Relaxed point defects in Pb2ZrTiO6 (P4mm)

Each is one defect in a periodic cell, named by the atoms that it adds and removes. Nearby atoms may have rearranged, and its site needn't be the most stable one. Unless it was free, the lattice is the bulk crystal's, which may come from another functional.

One interstitial O atom (O49Pb16Ti8Zr8), relaxed in r2SCAN with the lattice free:
81
Lattice="11.2939 -0.0099 0.0009 -0.0099 11.2939 -0.0009 -5.6412 -5.6428 8.7565" pbc="T T T"
Pb 2.844 -0.011 0.012
Pb 8.474 0.008 0.016
Pb 5.665 2.811 0.012
Pb 5.637 8.474 0.015
O 1.498 4.156 1.262
O 9.816 7.122 1.437
O 9.84 1.441 1.525
O 1.449 1.459 1.513
O 7.111 1.454 1.537
O 4.195 4.206 1.513
O 7.114 4.188 1.537
O 9.842 4.171 1.485
O 1.474 7.107 1.484
O 4.203 7.108 1.524
O 7.103 7.101 1.519
O 1.457 9.835 1.536
O 4.191 9.838 1.536
O 7.101 9.838 1.527
O 9.838 9.835 1.519
O 4.194 1.461 1.558
Zr 0.003 5.651 1.696
Zr 0.011 -0.001 1.922
Zr 5.654 0.001 1.939
Ti 2.812 2.843 1.898
Ti 8.488 2.823 1.949
Zr 5.656 5.644 1.922
Ti 2.822 8.461 1.948
Ti 8.477 8.461 1.936
O 0.656 4.999 3.541
O 2.736 2.918 3.64
O 8.488 2.833 3.688
O 2.812 8.461 3.687
O 8.486 8.452 3.678
O -0.353 6.008 3.835
O 0.007 -0.01 3.897
O 5.664 -0.01 3.908
O 5.664 5.648 3.897
Pb 0.042 -2.77 4.364
Pb 5.687 -2.833 4.403
Pb -2.807 -0.023 4.402
Pb 2.848 -0.019 4.394
Pb 0.04 2.719 4.362
Pb 5.673 2.807 4.394
Pb 2.935 5.615 4.362
Pb 8.425 5.612 4.364
O 1.471 -1.466 5.912
O 4.186 -1.455 5.905
O 7.116 -1.462 5.92
O -1.452 -1.449 5.921
O 1.488 1.432 5.928
O 4.196 1.458 5.871
O 7.11 1.469 5.905
O -1.424 4.195 5.855
O 4.223 4.167 5.928
O 7.121 4.184 5.912
O 1.459 7.079 5.855
O 7.104 7.106 5.921
O -1.465 1.428 5.951
O 1.472 4.182 6.005
O -1.454 7.109 5.954
O 4.226 7.119 5.951
Ti 2.829 -2.852 6.326
Ti -2.781 -2.848 6.343
Zr 0.015 -0.01 6.313
Zr 5.654 0 6.271
Ti -2.787 2.836 6.325
Zr 0.005 5.65 6.339
Zr 5.664 5.639 6.313
Ti 2.817 2.837 6.355
O -2.764 -2.866 8.077
O 2.789 -2.861 8.061
O 2.848 2.806 8.091
O -2.778 2.875 8.06
O 5.635 0.019 8.25
O 0.035 -0.007 8.28
O 5.662 5.62 8.28
O -0.016 5.67 8.284
Pb 5.677 -2.88 8.7
Pb -2.759 -0.012 8.699
Pb 2.778 0.025 8.723
Pb 5.63 2.877 8.723
